Relaxed structures from a DFT study of interstitial H in amorphous Ga-Zn oxide (Ga:Zn = 1:1)

They can include metastable forms and reference structures, such as a clean host or a free molecule. Learned potentials proposed many of the starting structures, and made any amorphous part.

A periodic cell (Ga36HO90Zn36, charge +1), relaxed in r2SCAN:
163
Lattice="12.6413 0 0 0 12.6413 0 0 0 12.6413" pbc="T T T"
Zn 2.699 6.318 0.05
O 7.947 12.018 0.111
O 11.5 1.568 0.167
Ga 10.439 2.979 0.386
Zn 8.825 7.883 0.37
O 5.606 9.805 0.38
O 3.944 2.591 0.534
O 11.435 4.536 0.628
O 8.895 5.584 0.939
Ga 4.199 10.937 0.905
O 6.35 4.413 1.116
Ga 11.647 9.323 1.137
Zn 7.586 0.967 1.208
Zn 12.239 0.294 1.323
O 2.358 7.654 1.3
O 10.802 7.657 1.27
O 11.017 11.108 1.319
Zn 2.633 1.209 1.368
O 1.344 12.329 1.526
O 9.072 2.735 1.638
Zn 6.299 8.244 1.623
Zn 7.221 10.857 1.566
Ga 5.263 3.054 1.724
O 8.082 9.083 1.8
Ga 10.813 5.891 1.862
Ga 8.002 4.367 2.041
O 5.506 11.744 2.081
O 0.357 9.392 2.437
O 6.601 2.004 2.531
O 1.444 2.609 2.453
O 3.299 10.376 2.558
Ga 1.521 10.872 2.589
O 12.566 5.803 2.709
Zn 3.483 8.341 2.765
O 8.414 12.152 2.773
Ga 10.2 11.736 2.909
O 11.286 0.604 3.11
O 3.575 0.994 3.132
Ga 0.598 4.131 3.074
Zn 10.087 2.145 3.193
O 9.831 4.963 3.197
Zn 0.769 7.519 3.164
O 5.324 7.888 3.171
O 4.397 3.599 3.326
Zn 8.955 9.01 3.533
O 7.194 4.847 3.647
Ga 4.627 12.23 3.594
Ga 2.793 2.59 3.806
O 11.777 3.197 4.006
O 10.373 10.319 3.996
O 2.451 7.457 4.221
Ga 7.027 1.743 4.27
O 1.988 4.317 4.346
O 0.925 11.368 4.321
O 9.69 7.477 4.366
Ga 5.623 4.365 4.502
Zn 8.436 6.01 4.533
O 7.326 9.645 4.49
Zn 7.679 11.474 4.491
Zn 12.509 1.384 4.571
O 8.85 1.737 4.639
Zn 12.143 10.053 4.602
O 6.165 0.128 4.749
Ga 10.713 4.514 4.749
Ga 6.136 8.314 4.78
Ga 2.909 5.81 4.903
O 12.608 8.247 5.065
O 1.846 1.526 5.216
O 3.807 11.681 5.267
O 4.666 5.604 5.433
O 6.312 2.929 5.477
Ga 2.034 12.271 5.46
O 11.606 5.799 5.669
O 7.176 6.988 5.676
Ga 10.935 7.629 5.678
O 9.28 4.406 6.003
O 8.814 11.816 6.035
Ga 9.593 0.832 6.097
O 11.402 0.911 6.116
Zn 1.577 8.128 6.241
O 5.036 8.457 6.233
Zn 5.263 0.024 6.429
Zn 4.102 10.033 6.537
O 2.11 6.127 6.576
O 10.845 9.443 6.71
Zn 7.721 3.302 6.772
Zn 5.383 6.679 7.029
Zn 0.272 5.785 7.072
O 2.302 9.709 7.052
Ga 9.296 10.437 7.119
Zn 2.548 1.932 7.183
O 9.878 6.979 7.228
Ga 8.116 7.492 7.215
O 1.39 12.383 7.187
O 3.575 3.559 7.372
O 8.761 1.779 7.452
Ga 10.176 5.172 7.486
O 7.949 9.255 7.638
Zn 12.41 0.964 7.73
O 4.315 0.992 7.776
O 5.308 11.086 7.8
Ga 2.987 5.144 7.927
O 11.802 4.426 7.986
O 0.304 7.586 7.987
H 8.358 1.396 8.263
O 7.011 6.535 8.322
Ga 11.79 9.002 8.273
Ga 1.682 10.918 8.285
O 1.091 2.16 8.401
O 6.626 3.521 8.388
Zn 4.867 2.808 8.648
O 4.221 6.297 8.57
Zn 6.334 9.659 8.702
O 9.59 11.202 8.754
O 9.226 4.556 8.938
O 0.134 10.373 9.045
Ga 4.48 12.246 9.022
Ga 0.488 3.686 9.089
Ga 7.396 4.973 9.154
O 1.637 5.103 9.191
O 11.127 1.386 9.28
O 10.695 8.604 9.635
O 2.901 11.489 9.589
Ga 9.849 0.096 9.699
Zn 10.4 3.19 9.681
Zn 0.969 6.938 9.733
O 8.253 0.938 10.029
O 5.237 8.534 10.029
Zn 9.199 9.733 10.115
Ga 4.067 7.122 10.2
O 5.412 0.042 10.486
O 4.163 2.604 10.459
O 7.304 10.144 10.453
O 12.259 3.437 10.699
O 2.4 7.622 10.825
Zn 12.264 10.823 10.899
Zn 12.192 1.207 11.032
O 7.269 4.726 10.985
Zn 7.182 12.146 10.964
Zn 7.671 2.539 11.053
O 12.323 6.487 11.14
O 10.726 11.993 11.12
O 0.785 12.404 11.222
O 9.473 6.838 11.301
Ga 11.04 7.861 11.304
Ga 2.464 11.816 11.423
O 9.481 3.41 11.49
Ga 6.235 8.991 11.495
Zn 3.337 3.864 11.604
O 4.288 5.798 11.57
Ga 4.82 1.404 11.744
Ga 8.93 5.215 11.74
Ga 0.029 4.841 11.898
O 9.806 9.33 12.018
O 12.481 9.193 12.076
Zn 6.055 5.641 12.313
O 6.517 1.809 12.37
O 1.776 4.679 12.36
Zn 1.767 8.748 12.379
O 2.843 10.308 12.372
O 6.787 7.483 12.484
Zn 9.661 11.222 12.525
O 3.69 0.057 12.56

A periodic cell (Ga36HO90Zn36, charge +1), relaxed in HSE06:
163
Lattice="12.6413 0 0 0 12.6413 0 0 0 12.6413" pbc="T T T"
Zn 2.694 6.314 0.028
O 7.952 12.015 0.118
O 11.502 1.579 0.173
Ga 10.438 2.986 0.38
Zn 8.834 7.887 0.374
O 5.606 9.806 0.383
O 3.963 2.586 0.54
O 11.434 4.539 0.617
O 8.901 5.577 0.934
Ga 4.195 10.927 0.909
O 6.357 4.405 1.111
Ga 11.644 9.325 1.131
Zn 7.576 0.97 1.202
Zn 12.236 0.308 1.342
O 2.35 7.642 1.288
O 10.813 7.655 1.271
O 11.015 11.107 1.33
Zn 2.642 1.201 1.37
O 1.34 12.331 1.524
O 9.082 2.748 1.642
Zn 6.31 8.253 1.626
Zn 7.221 10.861 1.574
Ga 5.266 3.062 1.733
O 8.088 9.084 1.804
Ga 10.818 5.887 1.855
Ga 8.005 4.372 2.035
O 5.491 11.73 2.095
O 0.346 9.397 2.442
O 6.597 2.001 2.533
O 1.448 2.619 2.452
O 3.283 10.347 2.53
Ga 1.525 10.872 2.579
O 12.562 5.788 2.71
Zn 3.479 8.322 2.756
O 8.415 12.145 2.782
Ga 10.198 11.737 2.913
O 11.278 0.606 3.116
O 3.58 1.003 3.136
Ga 0.599 4.127 3.083
Zn 10.082 2.147 3.202
O 9.838 4.977 3.195
Zn 0.768 7.509 3.155
O 5.323 7.881 3.163
O 4.402 3.599 3.329
Zn 8.952 9.017 3.546
O 7.191 4.858 3.631
Ga 4.649 12.261 3.604
Ga 2.791 2.594 3.799
O 11.774 3.207 4.012
O 10.375 10.326 4
O 2.442 7.44 4.208
Ga 7.031 1.752 4.271
O 1.995 4.314 4.339
O 0.944 11.364 4.31
O 9.68 7.483 4.384
Ga 5.627 4.375 4.494
Zn 8.433 6.006 4.543
O 7.303 9.654 4.468
Zn 12.161 10.036 4.546
Zn 7.685 11.477 4.507
Zn 12.498 1.398 4.589
O 8.848 1.724 4.643
Ga 10.719 4.535 4.743
O 6.17 0.143 4.758
Ga 6.13 8.316 4.769
Ga 2.905 5.808 4.902
O 12.599 8.246 5.073
O 1.849 1.524 5.21
O 3.812 11.688 5.257
O 4.658 5.598 5.427
O 6.331 2.95 5.464
Ga 2.038 12.271 5.451
O 11.593 5.806 5.692
O 7.171 7 5.67
Ga 10.925 7.639 5.69
O 9.282 4.409 5.99
O 8.823 11.805 6.05
Ga 9.589 0.823 6.099
O 11.393 0.914 6.124
Zn 1.564 8.127 6.247
O 5.03 8.46 6.214
Zn 5.261 0.01 6.437
Zn 4.099 10.03 6.54
O 2.1 6.123 6.568
O 10.829 9.424 6.733
Zn 7.721 3.293 6.786
Zn 5.371 6.688 7.021
Zn 0.262 5.792 7.094
O 2.305 9.706 7.056
Ga 9.296 10.429 7.137
Zn 2.55 1.941 7.179
O 9.858 6.974 7.229
Ga 8.104 7.492 7.211
O 1.389 12.372 7.174
O 8.74 1.755 7.448
O 3.572 3.566 7.391
Ga 10.169 5.172 7.472
O 7.941 9.253 7.641
Zn 12.409 0.953 7.733
O 4.314 0.991 7.776
O 5.3 11.086 7.808
Ga 2.981 5.154 7.92
O 11.785 4.419 7.991
O 0.304 7.591 7.997
H 8.356 1.381 8.269
O 7.001 6.525 8.306
Ga 11.79 9.002 8.281
Ga 1.682 10.918 8.278
O 1.083 2.167 8.38
O 6.628 3.519 8.405
O 4.201 6.314 8.564
Zn 4.865 2.807 8.656
Zn 6.339 9.671 8.719
O 9.592 11.195 8.766
O 9.217 4.549 8.917
O 0.136 10.375 9.036
Ga 4.473 12.252 9.022
Ga 0.482 3.683 9.078
Ga 7.399 4.977 9.15
O 1.615 5.107 9.159
O 11.124 1.38 9.284
O 2.896 11.497 9.582
Ga 9.85 0.091 9.702
Zn 10.41 3.201 9.674
Zn 0.973 6.935 9.743
O 10.709 8.605 9.65
O 8.256 0.931 10.018
O 5.243 8.527 10.043
Zn 9.204 9.724 10.128
Ga 4.074 7.121 10.2
O 5.405 0.034 10.484
O 4.163 2.595 10.468
O 7.307 10.139 10.466
O 12.261 3.444 10.689
O 2.41 7.613 10.831
Zn 12.269 10.824 10.893
Zn 12.184 1.193 11.041
Zn 7.678 2.539 11.038
O 7.281 4.741 10.978
Zn 7.178 12.152 10.973
O 10.726 11.995 11.121
O 12.332 6.489 11.152
O 0.794 12.401 11.213
O 9.489 6.836 11.31
Ga 11.049 7.859 11.313
Ga 2.47 11.819 11.417
O 9.482 3.416 11.486
Ga 6.236 8.991 11.505
Zn 3.353 3.857 11.623
O 4.298 5.797 11.566
Ga 4.824 1.398 11.743
Ga 8.935 5.218 11.739
Ga 0.031 4.837 11.892
O 9.821 9.331 12.027
O 12.487 9.197 12.082
O 6.527 1.796 12.348
O 1.775 4.672 12.346
Zn 6.065 5.645 12.31
Zn 1.778 8.755 12.38
O 2.853 10.313 12.357
O 6.792 7.488 12.486
Zn 9.669 11.225 12.532
O 3.691 0.057 12.556

A periodic cell (Ga36HO90Zn36, charge +1), relaxed in r2SCAN:
163
Lattice="12.6413 0 0 0 12.6413 0 0 0 12.6413" pbc="T T T"
O 11.302 1.469 0.083
Zn 2.717 6.316 0.08
O 7.907 11.877 0.111
Ga 10.468 3.016 0.391
Zn 8.765 7.804 0.423
O 5.631 9.784 0.368
O 3.914 2.656 0.519
O 11.448 4.594 0.645
Ga 4.248 10.996 0.832
O 8.922 5.735 0.97
O 6.415 4.434 1.104
Ga 11.628 9.352 1.103
Zn 12.255 0.329 1.243
Zn 7.254 0.666 1.282
O 2.431 7.698 1.268
O 11.095 11.207 1.304
Zn 2.642 1.282 1.362
Zn 7.252 10.669 1.529
O 1.368 12.408 1.482
Ga 5.332 3.03 1.649
Zn 6.218 8.13 1.593
O 9.172 2.944 1.709
Ga 10.895 5.903 1.948
O 10.876 7.766 1.914
O 8 8.921 1.977
O 5.602 11.81 2.008
Ga 8.049 4.456 2.068
O 0.43 9.466 2.401
O 6.65 2.005 2.522
O 1.458 2.607 2.498
O 3.386 10.497 2.548
Ga 1.571 10.956 2.533
O 0.025 5.797 2.702
O 8.436 12.014 2.707
Zn 3.41 8.416 2.766
Ga 10.252 11.749 2.907
O 11.311 0.636 3.099
O 3.601 0.97 3.108
Ga 0.657 4.141 3.128
O 5.241 7.875 3.144
Zn 10.139 2.187 3.161
Zn 0.698 7.57 3.209
Zn 9.5 8.703 3.174
O 4.461 3.562 3.291
O 9.849 5.146 3.304
Ga 4.622 12.174 3.547
O 7.195 4.91 3.649
Ga 2.862 2.586 3.811
O 10.482 10.243 3.869
O 11.796 3.244 4.03
O 2.426 7.492 4.231
Ga 7.034 1.733 4.262
O 0.985 11.441 4.275
Zn 7.662 11.4 4.343
O 2.061 4.329 4.364
Zn 12.579 1.397 4.53
O 8.866 1.733 4.537
Ga 5.647 4.336 4.498
Zn 12.261 10.082 4.486
Zn 8.424 6.018 4.621
O 6.186 0.106 4.707
Ga 10.736 4.542 4.806
O 9.45 7.669 4.751
Ga 5.905 8.108 4.811
Ga 2.931 5.85 4.92
O 6.766 9.798 4.926
O 12.605 8.298 5.085
O 1.9 1.552 5.205
O 3.844 11.663 5.261
O 4.691 5.601 5.403
O 6.369 2.923 5.482
Ga 2.088 12.3 5.452
O 11.629 5.89 5.633
O 7.071 6.954 5.736
O 8.97 11.727 5.725
Ga 10.947 7.692 5.778
Ga 9.64 0.797 5.928
H 7.087 9.723 5.854
O 9.3 4.416 6.044
O 11.454 0.883 6.058
Zn 1.622 8.167 6.23
O 4.787 8.29 6.241
Zn 5.282 0.017 6.398
O 2.135 6.164 6.601
Zn 4.134 10.014 6.555
Zn 7.79 3.153 6.843
O 10.857 9.467 6.778
Zn 0.283 5.817 7.05
O 2.298 9.77 7.033
Ga 9.324 10.487 7.005
Zn 5.407 6.608 7.109
Zn 2.512 1.888 7.24
Ga 8.154 7.506 7.183
O 1.451 12.464 7.176
O 8.764 1.542 7.35
O 3.529 3.535 7.377
O 9.911 6.991 7.358
O 7.882 9.322 7.38
Ga 10.174 5.169 7.546
Zn 12.334 1.043 7.726
O 4.358 0.979 7.772
O 5.326 11.06 7.817
O 11.829 4.441 7.911
Ga 2.971 5.127 7.95
O 0.267 7.597 8.019
O 6.601 3.614 8.313
Ga 11.802 9.031 8.321
Ga 1.693 10.986 8.265
O 1.034 2.165 8.441
O 7.07 6.611 8.374
O 9.319 11.511 8.511
Zn 4.888 2.814 8.603
O 4.263 6.205 8.63
Zn 6.435 9.691 8.722
Ga 9.247 0.666 8.905
O 9.217 4.527 8.969
O 0.162 10.409 9.02
Ga 4.489 12.239 9.029
Ga 0.441 3.706 9.109
O 10.946 1.425 9.241
Ga 7.401 5 9.15
O 1.619 5.111 9.204
O 2.866 11.575 9.606
Zn 0.984 6.952 9.745
O 10.656 8.877 9.724
Zn 10.396 3.248 9.831
O 5.29 8.549 10.018
Zn 9.388 10.306 10.068
Ga 4.098 7.141 10.199
O 8.152 1.069 10.269
O 4.183 2.636 10.431
O 7.426 10.138 10.444
O 5.409 0.011 10.511
O 12.159 3.603 10.686
O 2.432 7.663 10.78
Zn 12.287 10.689 10.902
Zn 11.646 0.725 10.952
O 7.255 4.754 10.99
O 10.577 11.646 10.951
Zn 7.203 12.156 10.973
O 12.282 6.574 11.132
Zn 7.592 2.633 11.257
O 9.444 6.888 11.269
Ga 10.989 7.929 11.272
O 0.647 12.346 11.287
Ga 2.367 11.86 11.442
Ga 6.306 9.004 11.468
O 9.429 3.486 11.576
Zn 3.315 3.883 11.575
O 4.285 5.821 11.58
Ga 4.775 1.411 11.706
Ga 8.913 5.277 11.767
Ga 0.008 4.929 11.884
O 12.568 9.141 12.105
O 1.759 4.727 12.32
Zn 6.031 5.631 12.306
Zn 1.834 8.763 12.355
O 2.865 10.354 12.36
O 3.653 0.099 12.537
O 6.401 1.807 12.504
O 6.79 7.479 12.471
O 10.04 9.185 12.473
Zn 9.691 11.243 12.583

A periodic cell (Ga36HO90Zn36, charge +1), relaxed in HSE06:
163
Lattice="12.6413 0 0 0 12.6413 0 0 0 12.6413" pbc="T T T"
O 11.321 1.49 0.093
Zn 2.721 6.322 0.054
O 7.911 11.877 0.116
Ga 10.471 3.027 0.391
Zn 8.776 7.804 0.422
O 5.632 9.788 0.368
O 3.924 2.651 0.527
O 11.445 4.606 0.636
Ga 4.246 10.994 0.83
O 8.918 5.727 0.968
O 6.411 4.431 1.1
Ga 11.631 9.355 1.099
Zn 12.239 0.336 1.276
Zn 7.219 0.655 1.281
O 2.442 7.696 1.255
O 11.087 11.205 1.317
Zn 2.641 1.276 1.362
Zn 7.255 10.67 1.528
O 1.357 12.408 1.477
Zn 6.233 8.14 1.595
Ga 5.327 3.04 1.659
O 9.184 2.958 1.712
Ga 10.896 5.902 1.948
O 10.877 7.763 1.897
O 8.009 8.922 1.973
O 5.593 11.81 2.01
Ga 8.044 4.455 2.06
O 0.43 9.469 2.4
O 6.644 2.01 2.521
O 1.461 2.619 2.495
O 3.381 10.499 2.535
Ga 1.574 10.96 2.526
O 0.018 5.788 2.709
O 8.427 11.997 2.717
Zn 3.413 8.403 2.76
Ga 10.239 11.743 2.914
O 11.29 0.632 3.111
O 3.596 0.973 3.11
Ga 0.658 4.14 3.137
O 5.249 7.885 3.143
Zn 10.125 2.188 3.174
Zn 0.696 7.561 3.218
Zn 9.509 8.698 3.174
O 4.462 3.557 3.3
O 9.858 5.147 3.303
Ga 4.616 12.182 3.544
O 7.192 4.913 3.636
Ga 2.856 2.587 3.805
O 10.484 10.242 3.869
O 11.796 3.25 4.036
O 2.424 7.481 4.221
Ga 7.026 1.737 4.259
O 0.995 11.438 4.268
O 2.067 4.329 4.356
Zn 7.656 11.416 4.366
O 8.854 1.715 4.542
Ga 5.65 4.342 4.494
Zn 12.271 10.071 4.452
Zn 12.563 1.409 4.55
Zn 8.426 6.003 4.629
O 6.174 0.115 4.706
O 9.461 7.652 4.74
Ga 10.748 4.559 4.802
Ga 5.913 8.114 4.806
Ga 2.929 5.849 4.918
O 6.787 9.791 4.929
O 12.6 8.298 5.091
O 1.9 1.549 5.201
O 3.839 11.665 5.252
O 4.686 5.596 5.398
Ga 2.086 12.3 5.446
O 6.381 2.936 5.472
O 11.624 5.894 5.656
O 7.076 6.962 5.728
O 8.98 11.721 5.735
Ga 10.941 7.694 5.781
Ga 9.636 0.793 5.934
H 7.107 9.707 5.853
O 9.307 4.415 6.031
O 11.444 0.891 6.07
Zn 1.612 8.162 6.239
O 4.796 8.295 6.231
Zn 5.268 0.003 6.4
O 2.127 6.16 6.591
Zn 4.129 10.007 6.563
O 10.845 9.451 6.792
Zn 7.784 3.138 6.855
O 2.299 9.764 7.04
Ga 9.323 10.48 7.011
Zn 0.275 5.822 7.077
Zn 5.4 6.614 7.1
Zn 2.511 1.897 7.237
Ga 8.145 7.504 7.183
O 1.448 12.454 7.168
O 8.764 1.53 7.356
O 3.525 3.542 7.396
O 9.895 6.983 7.351
O 7.881 9.319 7.382
Ga 10.169 5.167 7.533
Zn 12.328 1.036 7.739
O 4.353 0.977 7.772
O 5.318 11.061 7.82
O 11.813 4.434 7.915
Ga 2.967 5.137 7.942
O 0.269 7.603 8.029
O 6.601 3.609 8.325
Ga 11.802 9.03 8.323
Ga 1.692 10.985 8.261
O 1.027 2.173 8.427
O 7.063 6.597 8.361
O 9.324 11.505 8.512
Zn 4.883 2.814 8.613
O 4.245 6.224 8.621
Zn 6.439 9.703 8.73
Ga 9.252 0.657 8.91
O 9.212 4.521 8.951
O 0.162 10.408 9.009
Ga 4.484 12.244 9.028
Ga 0.436 3.707 9.101
Ga 7.405 4.997 9.148
O 1.597 5.12 9.17
O 10.942 1.422 9.252
O 2.866 11.573 9.597
O 10.666 8.874 9.73
Zn 10.4 3.256 9.824
Zn 0.992 6.955 9.757
O 5.296 8.545 10.027
Zn 9.394 10.301 10.07
Ga 4.106 7.141 10.198
O 8.15 1.063 10.26
O 4.178 2.629 10.441
O 5.402 0.006 10.508
O 7.426 10.139 10.45
O 12.161 3.617 10.677
O 2.445 7.654 10.792
Zn 12.286 10.692 10.893
Zn 11.652 0.725 10.969
O 7.271 4.762 10.986
O 10.574 11.648 10.956
Zn 7.197 12.164 10.981
O 12.293 6.584 11.144
Zn 7.604 2.625 11.256
O 9.466 6.88 11.282
Ga 10.997 7.932 11.277
O 0.658 12.343 11.259
Ga 2.372 11.863 11.432
Ga 6.307 9.006 11.472
O 9.434 3.49 11.576
Zn 3.325 3.877 11.597
O 4.299 5.819 11.572
Ga 4.775 1.407 11.705
Ga 8.919 5.277 11.77
Ga 0.009 4.933 11.881
O 12.571 9.151 12.108
O 1.757 4.731 12.308
Zn 6.045 5.636 12.298
O 2.873 10.363 12.349
Zn 1.841 8.774 12.362
O 3.65 0.101 12.53
O 6.403 1.796 12.49
O 6.796 7.487 12.469
O 10.05 9.187 12.469
Zn 9.697 11.246 12.589

A periodic cell (Ga36HO90Zn36, charge +1), relaxed in r2SCAN:
163
Lattice="12.6413 0 0 0 12.6413 0 0 0 12.6413" pbc="T T T"
Zn 2.714 6.325 0.034
O 11.4 1.457 0.067
O 7.906 12.007 0.126
Ga 10.431 2.929 0.353
Zn 8.851 7.811 0.43
O 5.604 9.785 0.373
O 3.945 2.583 0.53
O 11.457 4.462 0.638
O 8.906 5.549 0.926
Ga 4.191 10.917 0.888
O 6.351 4.399 1.11
Ga 11.545 9.305 1.05
Zn 7.589 0.969 1.212
Zn 12.212 0.27 1.282
O 2.325 7.631 1.314
O 10.819 7.586 1.342
O 11.018 11.143 1.331
Zn 2.627 1.201 1.362
O 1.329 12.331 1.488
O 9.067 2.708 1.617
Zn 6.296 8.223 1.62
Zn 7.196 10.837 1.583
Ga 5.259 3.046 1.722
O 8.072 9.067 1.808
Ga 10.83 5.826 1.873
Ga 8 4.347 2.037
O 5.483 11.722 2.082
O 1.445 2.592 2.447
O 0.296 9.39 2.385
O 6.596 1.999 2.533
O 3.268 10.343 2.519
Ga 1.494 10.854 2.529
O 12.574 5.762 2.717
Zn 3.48 8.334 2.771
O 8.408 12.152 2.764
Ga 10.196 11.744 2.931
Zn 0.788 7.505 3.042
O 11.284 0.615 3.101
O 3.569 0.982 3.123
Ga 0.601 4.101 3.087
Zn 10.084 2.157 3.192
O 9.827 4.918 3.199
O 5.313 7.851 3.156
O 4.393 3.587 3.321
Zn 8.948 8.987 3.537
O 7.185 4.835 3.639
Ga 4.623 12.229 3.596
Ga 2.792 2.574 3.806
O 11.78 3.186 4.025
O 10.36 10.301 3.986
O 2.424 7.441 4.199
Ga 7.024 1.741 4.272
O 0.926 11.345 4.275
O 1.988 4.291 4.358
O 9.661 7.455 4.395
Ga 5.613 4.356 4.5
O 7.299 9.63 4.466
Zn 12.161 9.986 4.465
Zn 7.645 11.459 4.458
Zn 12.502 1.365 4.571
O 8.847 1.746 4.637
Zn 8.419 5.982 4.554
O 6.152 0.129 4.747
Ga 10.709 4.501 4.76
Ga 6.12 8.294 4.766
Ga 2.89 5.803 4.896
O 12.59 8.217 5.053
O 1.841 1.506 5.206
O 3.803 11.662 5.258
O 4.644 5.582 5.435
Ga 2.023 12.244 5.427
O 6.306 2.924 5.478
O 11.567 5.78 5.724
O 7.149 6.97 5.682
Ga 10.917 7.634 5.694
O 9.26 4.401 6.001
O 8.809 11.807 5.964
Ga 9.584 0.815 6.087
O 11.393 0.91 6.122
Zn 1.566 8.131 6.192
O 4.979 8.425 6.183
Zn 5.252 0.003 6.43
O 2.092 6.131 6.57
Zn 4.105 10.016 6.553
O 10.812 9.412 6.716
Zn 7.718 3.29 6.774
Zn 5.376 6.678 7.017
O 2.298 9.689 7.047
Zn 0.258 5.797 7.107
Ga 9.268 10.428 7.064
Zn 2.532 1.903 7.18
Ga 8.098 7.49 7.219
O 1.392 12.373 7.16
O 9.858 6.981 7.258
O 3.543 3.545 7.384
O 8.768 1.766 7.454
Ga 10.171 5.174 7.474
O 7.904 9.264 7.567
Zn 12.406 0.935 7.728
O 4.306 0.978 7.774
O 5.303 11.07 7.814
Ga 2.987 5.152 7.912
O 11.782 4.401 8.017
O 0.274 7.584 8.019
H 8.347 1.376 8.252
O 6.995 6.532 8.328
Ga 11.763 9.006 8.277
Ga 1.67 10.909 8.262
O 1.087 2.125 8.428
O 6.614 3.51 8.385
Zn 4.854 2.798 8.639
O 4.215 6.308 8.564
O 9.531 11.281 8.642
Zn 6.391 9.685 8.735
O 9.214 4.543 8.919
O 0.112 10.395 9.014
Ga 4.463 12.234 9.025
Ga 0.506 3.681 9.074
Ga 7.388 4.965 9.143
O 1.63 5.111 9.172
O 11.149 1.363 9.32
Zn 10.395 3.175 9.641
O 2.867 11.504 9.584
Ga 9.844 0.103 9.682
Zn 0.98 6.944 9.748
O 10.689 8.68 9.686
O 8.259 0.949 10.047
O 5.277 8.542 10.04
Ga 4.094 7.135 10.196
Zn 9.331 9.939 10.201
O 5.407 0.024 10.483
O 4.159 2.593 10.455
O 7.385 10.14 10.489
O 12.315 3.406 10.709
O 2.421 7.612 10.833
Zn 12.256 10.798 10.886
Zn 12.336 1.336 10.993
Zn 7.66 2.551 11.049
O 7.271 4.71 10.977
O 10.531 11.681 11.007
Zn 7.183 12.159 10.968
O 12.317 6.453 11.136
O 0.732 12.4 11.223
O 9.471 6.832 11.295
Ga 11.042 7.833 11.295
Ga 2.427 11.816 11.421
O 9.499 3.41 11.458
Ga 6.291 8.98 11.504
Zn 3.356 3.863 11.606
O 4.305 5.801 11.565
Ga 4.816 1.391 11.739
Ga 8.939 5.203 11.72
Ga 0.046 4.822 11.914
O 12.518 9.171 12.049
O 9.94 9.271 12.224
Zn 6.068 5.633 12.311
O 6.514 1.798 12.363
O 1.795 4.677 12.362
Zn 1.765 8.742 12.39
O 2.835 10.304 12.35
O 3.669 0.054 12.544
O 6.815 7.465 12.491
Zn 9.611 11.215 12.621
